Relaxed structures from a DFT study of the N-terminated rock-salt TaN(111) / C11b MoSi2(110) junction

They can include metastable forms and reference structures, such as a clean host or a free molecule. Learned potentials proposed many of the starting structures, and made any amorphous part.

The stack (15 Mo, 28 N, 30 Si and 28 Ta atoms), relaxed in r2SCAN under constraints:
101
Lattice="8.031 0 0 -4.0247 6.9497 0 0 0 34" pbc="T T F"
Ta 1.72 0.341 6.5
Ta 6.881 1.333 6.5
Ta 4.012 2.326 6.5
Ta 1.142 3.319 6.5
Ta -1.727 4.312 6.5
Ta 3.434 5.305 6.5
Ta 0.565 6.298 6.5
N 3.44 0.67 7.818
N 0.571 1.663 7.818
N 5.732 2.656 7.818
N 2.863 3.649 7.818
N -0.007 4.642 7.818
N -2.876 5.634 7.818
N 2.285 6.627 7.818
Ta 0 0.007 9.135
Ta 5.161 1 9.135
Ta 2.291 1.993 9.135
Ta -0.578 2.986 9.135
Ta 4.583 3.979 9.135
Ta 1.714 4.971 9.135
Ta -1.156 5.964 9.135
N 0.536 6.307 10.293
N 1.782 0.356 10.387
N 4.047 2.296 10.43
N 6.869 1.33 10.475
N 1.011 3.227 10.453
N -1.761 4.244 10.48
N 3.577 5.387 10.451
Ta 2.796 3.697 11.508
Ta -0.005 4.765 11.733
Ta 2.167 6.528 11.71
Ta 3.544 0.59 11.78
Ta 0.594 1.489 11.807
Ta -2.739 5.725 11.826
Ta 5.684 2.533 11.906
N 4.483 4.033 12.833
N 2.4 2.01 12.943
N -0.536 3.004 12.857
N 1.73 4.905 13.115
N 3.843 6.846 13.053
N 5.219 0.756 13.225
N -0.91 5.965 13.239
Ta 1.706 0.277 14.232
Ta 4.135 2.359 14.215
Ta -1.79 4.246 14.224
Ta 1.086 3.165 14.272
Ta 6.971 1.389 14.359
Ta 3.594 5.224 14.395
Ta 0.638 6.326 14.867
N 3.408 0.755 15.368
N 2.804 3.533 15.369
N 0.043 4.492 15.439
N 0.644 1.557 15.664
N 5.794 2.769 15.675
N -2.752 5.551 15.66
N 2.521 6.673 15.66
Mo -0.36 3.091 17.124
Si 2.502 3.165 17.141
Si 0.983 0.836 17.324
Si 4.984 2.911 17.317
Si -1.855 5.533 17.297
Si 6.256 0.652 17.361
Mo 3.618 5.492 17.397
Mo 3.647 0.679 17.474
Si 0.86 5.303 17.475
Si -1.055 1.918 19.548
Mo 1.586 1.925 19.541
Mo -2.393 4.197 19.494
Si 0.234 4.152 19.547
Si 2.967 4.245 19.515
Si 4.284 1.875 19.59
Si -3.771 6.539 19.566
Si -1.083 6.544 19.602
Mo 1.598 6.519 19.588
Mo 3.609 0.746 21.804
Si 6.283 0.722 21.81
Si 0.955 0.774 21.787
Si 2.266 3.043 21.799
Mo -0.412 3.063 21.795
Si 4.963 3.086 21.792
Si -1.762 5.348 21.804
Si 0.944 5.388 21.802
Mo 3.623 5.368 21.794
Si -1.059 1.922 24.042
Mo 1.606 1.902 24.042
Si 4.271 1.881 24.042
Mo -2.413 4.218 24.042
Si 0.252 4.198 24.042
Si 2.953 4.239 24.042
Si -3.766 6.514 24.042
Mo 1.6 6.535 24.042
Si -1.066 6.555 24.042
Mo 3.615 0.743 26.287
Si 6.28 0.723 26.287
Si 0.95 0.764 26.287
Si 2.262 3.04 26.287
Mo -0.403 3.06 26.287
Si 4.962 3.081 26.287
Si -1.757 5.356 26.287
Si 0.944 5.397 26.287
Mo 3.609 5.377 26.287

The stack (15 Mo, 28 N, 30 Si and 28 Ta atoms), relaxed in r2SCAN under constraints:
101
Lattice="8.031 0 0 -4.0247 6.9497 0 0 0 34" pbc="T T F"
Ta 1.72 0.341 6.5
Ta 6.881 1.333 6.5
Ta 4.012 2.326 6.5
Ta 1.142 3.319 6.5
Ta -1.727 4.312 6.5
Ta 3.434 5.305 6.5
Ta 0.565 6.298 6.5
N 3.44 0.67 7.818
N 0.571 1.663 7.818
N 5.732 2.656 7.818
N 2.863 3.649 7.818
N -0.007 4.642 7.818
N -2.876 5.634 7.818
N 2.285 6.627 7.818
Ta 0 0.007 9.135
Ta 5.161 1 9.135
Ta 2.291 1.993 9.135
Ta -0.578 2.986 9.135
Ta 4.583 3.979 9.135
Ta 1.714 4.971 9.135
Ta -1.156 5.964 9.135
N 1.115 3.329 10.293
N -1.665 4.328 10.388
N 0.599 6.266 10.43
N 1.588 0.247 10.454
N 6.847 1.263 10.481
N 4.151 2.409 10.451
N 3.421 5.301 10.473
Ta 3.373 0.718 11.508
Ta 0.573 1.786 11.733
Ta 2.743 3.551 11.715
Ta 5.867 2.746 11.825
Ta 0.098 4.559 11.781
Ta -2.856 5.458 11.807
Ta 2.236 6.5 11.905
N 5.06 1.052 12.831
N 0.04 0.025 12.858
N -1.049 5.979 12.942
N 2.306 1.924 13.117
N 4.421 3.865 13.056
N -0.336 2.983 13.238
N 1.769 4.725 13.229
Ta 6.815 1.265 14.226
Ta -1.742 4.246 14.233
Ta 0.685 6.328 14.215
Ta 1.662 0.183 14.273
Ta 4.17 2.241 14.395
Ta 3.523 5.358 14.359
Ta 1.214 3.343 14.87
N 3.38 0.551 15.37
N 0.619 1.51 15.439
N -0.04 4.724 15.369
N 5.854 2.571 15.661
N 3.097 3.693 15.66
N -2.805 5.526 15.665
N 2.345 6.737 15.675
Mo 0.213 0.11 17.124
Si 3.079 0.183 17.143
Si -1.28 2.552 17.297
Si -2.467 4.805 17.324
Si 1.537 6.877 17.318
Mo 4.191 2.512 17.398
Si 2.807 4.62 17.364
Si 1.436 2.322 17.478
Mo 0.197 4.648 17.475
Si 0.808 1.172 19.548
Mo 6.211 1.216 19.496
Si 3.541 1.265 19.516
Mo -1.865 5.894 19.543
Mo 2.172 3.539 19.591
Si -0.509 3.563 19.604
Si 4.835 3.558 19.568
Si 0.833 5.844 19.592
Si 3.525 5.887 19.551
Mo 0.162 0.082 21.799
Si 2.84 0.063 21.802
Si 5.537 0.105 21.795
Si -1.187 2.368 21.807
Si 1.518 2.407 21.804
Mo 4.198 2.388 21.797
Si -2.495 4.743 21.79
Mo 0.159 4.716 21.806
Si 2.833 4.692 21.813
Si 0.827 1.218 24.045
Mo 6.193 1.238 24.045
Si 3.528 1.259 24.045
Si 4.84 3.534 24.045
Si -0.491 3.575 24.045
Mo 2.174 3.555 24.045
Mo -1.844 5.871 24.045
Si 0.821 5.851 24.045
Si 3.522 5.892 24.045
Mo 0.171 0.08 26.291
Si 2.836 0.059 26.291
Si 5.537 0.1 26.291
Si -1.182 2.376 26.291
Si 1.518 2.417 26.291
Mo 4.184 2.397 26.291
Si -2.5 4.734 26.291
Mo 0.165 4.713 26.291
Si 2.83 4.693 26.291

The stack (15 Mo, 28 N, 30 Si and 28 Ta atoms), relaxed in r2SCAN under constraints:
101
Lattice="8.031 0 0 -4.0247 6.9497 0 0 0 34" pbc="T T F"
Ta 1.72 0.341 6.5
Ta 6.881 1.333 6.5
Ta 4.012 2.326 6.5
Ta 1.142 3.319 6.5
Ta -1.727 4.312 6.5
Ta 3.434 5.305 6.5
Ta 0.565 6.298 6.5
N 3.44 0.67 7.818
N 0.571 1.663 7.818
N 5.732 2.656 7.818
N 2.863 3.649 7.818
N -0.007 4.642 7.818
N -2.876 5.634 7.818
N 2.285 6.627 7.818
Ta 0 0.007 9.135
Ta 5.161 1 9.135
Ta 2.291 1.993 9.135
Ta -0.578 2.986 9.135
Ta 4.583 3.979 9.135
Ta 1.714 4.971 9.135
Ta -1.156 5.964 9.135
N 6.918 1.357 10.352
N 4.117 2.343 10.377
N 1.061 3.321 10.388
N -1.744 4.29 10.402
N 0.499 6.149 10.448
N 1.676 0.338 10.463
N 3.476 5.358 10.467
Ta 2.839 3.59 11.567
Ta 3.486 0.707 11.68
Ta 2.194 6.741 11.705
Ta 0.469 1.733 11.807
Ta 5.819 2.578 11.842
Ta -2.814 5.601 11.836
Ta -0.074 4.504 11.871
N 1.698 4.972 12.943
N 7.883 0.077 12.973
N 2.357 2.036 13.02
N 4.521 3.739 13.025
N -0.898 6.075 13.068
N 5.187 0.981 13.281
N -0.712 2.741 13.316
Ta 1.615 0.286 14.108
Ta 3.489 5.25 14.077
Ta -1.722 4.429 14.176
Ta 1.082 3.317 14.275
Ta 4.045 2.323 14.676
Ta 0.519 6.457 14.76
Ta 6.722 1.379 14.991
N -2.903 5.673 15.347
N 0.577 1.639 15.43
N 2.816 3.682 15.426
N 0.007 4.669 15.425
N 2.453 6.33 15.388
N 3.046 0.725 15.468
N 5.699 3.101 15.704
Si -2.813 5.704 17.174
Si 2.62 5.793 17.188
Si 2.736 0.947 17.274
Si 5.297 0.931 17.425
Si -1.401 3.343 17.37
Mo 3.916 3.366 17.384
Mo 0.014 1.133 17.51
Mo 0.003 5.534 17.497
Si 1.341 3.31 17.668
Si 3.362 2.203 19.602
Mo 5.994 2.177 19.64
Si 4.651 4.49 19.604
Si 3.343 6.812 19.627
Si 0.634 2.139 19.718
Si -0.704 4.517 19.68
Mo 2.006 4.502 19.716
Mo -2.01 6.805 19.66
Si 0.654 6.772 19.662
Mo -0.02 1.02 21.913
Si 2.655 0.997 21.875
Si 5.348 1.041 21.886
Si -1.368 3.317 21.894
Mo 4.011 3.333 21.91
Si 1.346 3.362 21.895
Si 2.659 5.64 21.913
Si -2.68 5.672 21.875
Mo -0.015 5.651 21.919
Si 0.647 2.157 24.144
Si 3.347 2.198 24.144
Mo 6.012 2.177 24.144
Si -0.671 4.514 24.144
Mo 1.994 4.494 24.144
Si 4.659 4.473 24.144
Mo -2.025 6.81 24.144
Si 0.641 6.79 24.144
Si 3.341 6.831 24.144
Mo -0.009 1.019 26.39
Si 2.656 0.999 26.39
Si 5.357 1.04 26.39
Si -1.363 3.315 26.39
Mo 4.003 3.336 26.39
Si 1.338 3.356 26.39
Si 2.65 5.632 26.39
Si -2.681 5.673 26.39
Mo -0.015 5.652 26.39

The stack (15 Mo, 28 N, 30 Si and 28 Ta atoms), relaxed in r2SCAN under constraints:
101
Lattice="8.031 0 0 -4.0247 6.9497 0 0 0 34" pbc="T T F"
Ta 1.72 0.341 6.5
Ta 6.881 1.333 6.5
Ta 4.012 2.326 6.5
Ta 1.142 3.319 6.5
Ta -1.727 4.312 6.5
Ta 3.434 5.305 6.5
Ta 0.565 6.298 6.5
N 3.44 0.67 7.818
N 0.571 1.663 7.818
N 5.732 2.656 7.818
N 2.863 3.649 7.818
N -0.007 4.642 7.818
N -2.876 5.634 7.818
N 2.285 6.627 7.818
Ta 0 0.007 9.135
Ta 5.161 1 9.135
Ta 2.291 1.993 9.135
Ta -0.578 2.986 9.135
Ta 4.583 3.979 9.135
Ta 1.714 4.971 9.135
Ta -1.156 5.964 9.135
N 0.507 6.355 10.335
N 1.764 0.447 10.448
N 6.964 1.32 10.43
N 3.992 2.353 10.373
N 1.149 3.268 10.404
N 3.34 5.254 10.439
N -1.65 4.186 10.45
Ta -2.859 5.601 11.461
Ta 0.127 4.711 11.678
Ta 2.168 6.634 11.723
Ta 3.508 0.766 11.821
Ta 5.662 2.481 11.773
Ta 2.835 3.507 11.844
Ta 0.627 1.714 11.886
N 4.617 4.031 12.909
N -1.216 5.933 12.934
N 4.01 6.846 12.867
N -0.642 3.054 12.984
N 1.793 4.979 13.066
N 5.161 1.053 13.196
N 2.47 1.944 13.199
Ta 0.514 6.324 14.242
Ta 1.643 0.39 14.317
Ta 6.969 1.273 14.347
Ta 1.172 3.268 14.264
Ta -1.805 4.166 14.376
Ta 3.415 5.396 14.431
N -2.846 5.563 15.293
N -0.039 4.597 15.392
N 2.8 3.797 15.545
N 2.111 6.619 15.519
N 3.32 0.377 15.586
N 0.719 1.756 15.608
N 5.877 2.615 15.574
Ta 3.963 2.231 15.866
Si 0.024 4.546 17.25
Si 1.765 6.623 17.335
Si 1.144 2.083 17.419
Mo -1.295 6.853 17.719
Mo 6.593 2.156 17.775
Mo 2.804 4.31 17.763
Si -2.584 4.469 17.884
Si -3.861 6.674 17.905
Si 4.006 2.054 18.221
Si -0.629 3.255 19.928
Si 2.022 3.287 19.941
Mo 0.711 0.956 20.019
Si 6.083 0.962 19.956
Si -1.921 5.609 19.991
Mo 0.723 5.582 19.999
Si 3.357 5.553 20.001
Si 3.338 0.843 20.075
Mo 4.745 3.317 20.087
Si 1.37 2.104 22.247
Mo 6.739 2.115 22.247
Si 0.068 4.446 22.205
Si 1.372 6.714 22.217
Si 4.058 6.773 22.226
Si 4.074 2.13 22.259
Mo 2.723 4.422 22.258
Si 5.404 4.43 22.282
Mo -1.303 6.741 22.271
Si 3.384 0.934 24.491
Mo 0.719 0.955 24.491
Si 6.085 0.975 24.491
Si -0.634 3.251 24.491
Si 2.066 3.292 24.491
Mo 4.731 3.271 24.491
Si -1.952 5.608 24.491
Mo 0.713 5.588 24.491
Si 3.378 5.567 24.491
Si 1.375 2.092 26.736
Si 4.075 2.133 26.736
Mo 6.741 2.113 26.736
Si 0.057 4.45 26.736
Mo 2.722 4.429 26.736
Si 5.387 4.409 26.736
Mo -1.296 6.746 26.736
Si 1.369 6.725 26.736
Si 4.069 6.766 26.736

The stack (14 Mo, 28 N, 28 Si and 28 Ta atoms), relaxed in r2SCAN under constraints:
98
Lattice="8.031 0 0 -4.0247 6.9497 0 0 0 34" pbc="T T F"
Ta 1.72 0.341 6.5
Ta 6.881 1.333 6.5
Ta 4.012 2.326 6.5
Ta 1.142 3.319 6.5
Ta -1.727 4.312 6.5
Ta 3.434 5.305 6.5
Ta 0.565 6.298 6.5
N 3.44 0.67 7.818
N 0.571 1.663 7.818
N 5.732 2.656 7.818
N 2.863 3.649 7.818
N -0.007 4.642 7.818
N -2.876 5.634 7.818
N 2.285 6.627 7.818
Ta 0 0.007 9.135
Ta 5.161 1 9.135
Ta 2.291 1.993 9.135
Ta -0.578 2.986 9.135
Ta 4.583 3.979 9.135
Ta 1.714 4.971 9.135
Ta -1.156 5.964 9.135
N -1.698 4.316 10.283
N 4.033 2.201 10.439
N 1.101 3.312 10.444
N 0.602 6.239 10.387
N 1.661 0.395 10.473
N 6.856 1.328 10.464
N 3.406 5.452 10.472
Ta 2.937 3.673 11.548
Ta 5.723 2.814 11.734
Ta -2.773 5.556 11.715
Ta 3.46 0.516 11.751
Ta -0.125 4.614 11.78
Ta 0.454 1.753 11.889
Ta 2.156 6.682 11.871
N 2.307 2.008 12.915
N -4 6.913 12.899
N 5.068 1.227 13.031
N 1.694 4.818 12.964
N -0.733 3.105 13.223
N 4.553 4.001 13.152
N -1.303 5.862 13.192
Ta 0.55 6.337 14.119
Ta 6.832 1.288 14.282
Ta 3.348 5.413 14.258
Ta 1.593 0.39 14.357
Ta 3.829 2.264 14.445
Ta 1.1 3.13 14.421
Ta -1.764 4.313 14.827
N 0.09 4.715 15.295
N 3.348 0.598 15.513
N 2.862 3.73 15.521
N -2.995 5.627 15.545
N 2.146 6.713 15.513
N 5.592 2.531 15.587
N 0.45 1.704 15.675
Mo -3.888 6.911 16.845
Si -1.039 6.85 17.145
Si 2.616 4.302 17.178
Si 1.61 6.542 17.21
Si 6.115 2.872 17.297
Mo 0.085 4.545 17.281
Si 0.826 1.043 19.101
Mo 6.169 1.031 19.208
Si 3.436 1.106 19.168
Si 4.711 3.381 19.197
Si 3.549 5.694 19.155
Si -0.458 3.273 19.329
Mo -1.903 5.67 19.274
Mo 2.127 3.368 19.37
Si 0.776 5.677 19.402
Si -1.227 6.806 21.434
Si -1.218 2.173 21.498
Si 1.472 2.169 21.509
Mo 4.176 2.179 21.485
Si -2.532 4.516 21.468
Mo 0.127 4.503 21.544
Si 2.81 4.503 21.485
Mo -3.9 6.835 21.498
Si 1.481 6.855 21.504
Si 0.791 1.007 23.737
Si 3.491 1.048 23.737
Mo 6.157 1.027 23.737
Mo 2.138 3.344 23.737
Si 4.803 3.323 23.737
Si -0.527 3.364 23.737
Si 0.785 5.64 23.737
Mo -1.881 5.66 23.737
Si 3.485 5.681 23.737
Si -1.219 2.165 25.982
Si 1.482 2.206 25.982
Mo 4.147 2.185 25.982
Si -2.536 4.522 25.982
Mo 0.129 4.502 25.982
Si 2.794 4.481 25.982
Mo -3.89 6.819 25.982
Si -1.225 6.798 25.982
Si 1.476 6.839 25.982

The stack (14 Mo, 28 N, 28 Si and 28 Ta atoms), relaxed in r2SCAN under constraints:
98
Lattice="8.031 0 0 -4.0247 6.9497 0 0 0 34" pbc="T T F"
Ta 1.72 0.341 6.5
Ta 6.881 1.333 6.5
Ta 4.012 2.326 6.5
Ta 1.142 3.319 6.5
Ta -1.727 4.312 6.5
Ta 3.434 5.305 6.5
Ta 0.565 6.298 6.5
N 3.44 0.67 7.818
N 0.571 1.663 7.818
N 5.732 2.656 7.818
N 2.863 3.649 7.818
N -0.007 4.642 7.818
N -2.876 5.634 7.818
N 2.285 6.627 7.818
Ta 0 0.007 9.135
Ta 5.161 1 9.135
Ta 2.291 1.993 9.135
Ta -0.578 2.986 9.135
Ta 4.583 3.979 9.135
Ta 1.714 4.971 9.135
Ta -1.156 5.964 9.135
N 7.023 1.335 10.376
N 3.966 2.465 10.421
N 1.205 3.319 10.384
N 0.491 6.133 10.418
N 1.643 0.304 10.496
N -1.792 4.359 10.461
N 3.445 5.295 10.46
Ta 3.506 0.707 11.556
Ta 5.761 2.544 11.65
Ta 2.169 6.712 11.61
Ta 0.582 1.789 11.839
Ta -0.042 4.459 11.77
Ta 2.832 3.675 11.88
Ta -2.953 5.588 11.944
N 7.91 0.122 12.933
N -1.099 5.98 12.943
N 2.394 1.844 13.027
N 1.623 5.113 13.001
N 5.089 1.005 13.075
N -0.802 2.957 13.142
N 4.654 3.787 13.054
Ta 1.098 3.286 14.132
Ta 3.45 5.324 14.187
Ta 1.644 0.243 14.301
Ta 6.906 1.277 14.432
Ta 0.466 6.264 14.429
Ta 3.867 2.452 14.476
Ta -1.813 4.402 14.467
N 2.744 3.713 15.423
N -0.034 4.596 15.419
N 2.236 6.615 15.389
N 0.535 1.724 15.533
N 3.39 0.674 15.597
N 5.682 2.637 15.597
N -3.016 5.547 15.702
Mo 1.608 5.007 16.901
Mo 1.653 0.391 17.124
Si 4.232 0.283 17.209
Si 0.8 2.57 17.202
Si 4.019 5.495 17.217
Si 5.662 2.334 17.357
Si 2.267 6.221 19.116
Si 2.311 1.632 19.171
Mo -0.474 1.662 19.211
Mo 3.719 3.9 19.234
Si 0.937 3.987 19.191
Si -2.977 6.215 19.24
Si -1.711 3.934 19.28
Mo -0.384 6.211 19.34
Si 4.881 1.521 19.431
Si 0.264 2.723 21.416
Si 4.277 5.037 21.426
Mo 1.606 0.443 21.474
Si 4.277 0.373 21.518
Si 6.992 0.428 21.451
Mo 5.634 2.745 21.496
Si 2.953 2.764 21.466
Si -1.056 5.069 21.507
Mo 1.638 5.05 21.472
Mo -0.391 1.581 23.716
Si 2.274 1.561 23.716
Si 4.975 1.602 23.716
Si -1.745 3.878 23.716
Si 0.956 3.918 23.716
Mo 3.621 3.898 23.716
Si -3.063 6.235 23.716
Mo -0.397 6.215 23.716
Si 2.268 6.194 23.716
Mo 1.618 0.423 25.962
Si 4.283 0.403 25.962
Si 6.984 0.444 25.962
Si 0.265 2.719 25.962
Mo 5.63 2.74 25.962
Si 2.965 2.76 25.962
Si 4.277 5.036 25.962
Si -1.053 5.077 25.962
Mo 1.612 5.056 25.962

One of the parted halves (28 N and 28 Ta atoms), relaxed in r2SCAN with the first 21 atoms held:
56
Lattice="8.031 0 0 -4.0247 6.9497 0 0 0 34" pbc="T T F"
Ta 1.72 0.341 6.5
Ta 6.881 1.333 6.5
Ta 4.012 2.326 6.5
Ta 1.142 3.319 6.5
Ta -1.727 4.312 6.5
Ta 3.434 5.305 6.5
Ta 0.565 6.298 6.5
N 3.44 0.67 7.818
N 0.571 1.663 7.818
N 5.732 2.656 7.818
N 2.863 3.649 7.818
N -0.007 4.642 7.818
N -2.876 5.634 7.818
N 2.285 6.627 7.818
Ta 0 0.007 9.135
Ta 5.161 1 9.135
Ta 2.291 1.993 9.135
Ta -0.578 2.986 9.135
Ta 4.583 3.979 9.135
Ta 1.714 4.971 9.135
Ta -1.156 5.964 9.135
N -1.726 4.308 10.325
N 1.708 0.182 10.41
N 6.83 1.449 10.435
N 4.153 2.389 10.412
N 1.015 3.403 10.418
N 3.558 5.281 10.432
N 0.485 6.197 10.437
Ta 2.287 6.622 11.513
Ta 3.439 0.759 11.574
Ta 0.642 1.606 11.571
Ta 2.788 3.601 11.574
Ta 5.784 2.796 11.849
Ta -0.156 4.614 11.849
Ta -2.784 5.513 11.844
N 5.183 0.997 12.963
N 2.285 1.99 12.988
N -0.446 2.805 13.034
N 4.358 3.952 13.043
N 1.701 4.995 12.966
N -1.075 6.169 13.037
N 3.986 6.931 12.966
Ta -1.73 4.306 14.142
Ta 1.751 0.273 14.458
Ta 6.869 1.379 14.47
Ta 4.04 2.391 14.46
Ta 1.057 3.316 14.452
Ta 3.464 5.286 14.481
Ta 0.521 6.269 14.472
N 2.278 6.627 15.323
N 3.449 0.705 15.352
N 0.59 1.627 15.35
N 5.714 2.616 15.375
N 2.816 3.641 15.354
N 0.027 4.65 15.375
N -2.908 5.656 15.371

One of the parted halves (15 Mo and 30 Si atoms), relaxed in r2SCAN with the first 18 atoms held:
45
Lattice="8.031 0 0 -4.0247 6.9497 0 0 0 34" pbc="T T F"
Si 0.647 2.157 24.144
Si 3.347 2.198 24.144
Mo 6.012 2.177 24.144
Si -0.671 4.514 24.144
Mo 1.994 4.494 24.144
Si 4.659 4.473 24.144
Mo -2.025 6.81 24.144
Si 0.641 6.79 24.144
Si 3.341 6.831 24.144
Mo -0.009 1.019 26.39
Si 2.656 0.999 26.39
Si 5.357 1.04 26.39
Si -1.363 3.315 26.39
Mo 4.003 3.336 26.39
Si 1.338 3.356 26.39
Si 2.65 5.632 26.39
Si -2.681 5.673 26.39
Mo -0.015 5.652 26.39
Si 2.642 0.98 17.424
Si 5.365 1.059 17.424
Si -1.378 3.296 17.423
Si 1.345 3.376 17.424
Si 2.636 5.612 17.423
Si -2.672 5.693 17.423
Mo -0.013 1.019 17.513
Mo 3.999 3.335 17.513
Mo -0.02 5.652 17.512
Si 0.642 2.154 19.633
Si 3.346 2.201 19.633
Si -0.673 4.517 19.633
Si 4.654 4.471 19.632
Si 0.636 6.787 19.632
Si 3.34 6.834 19.633
Mo 6.009 2.178 19.682
Mo 1.991 4.495 19.681
Mo -2.027 6.811 19.681
Mo -0.01 1.019 21.911
Si 2.66 1.007 21.898
Si 5.351 1.032 21.898
Si -1.359 3.323 21.898
Si 1.333 3.348 21.898
Mo 4.002 3.336 21.911
Si 2.654 5.64 21.898
Si -2.686 5.665 21.898
Mo -0.016 5.652 21.911
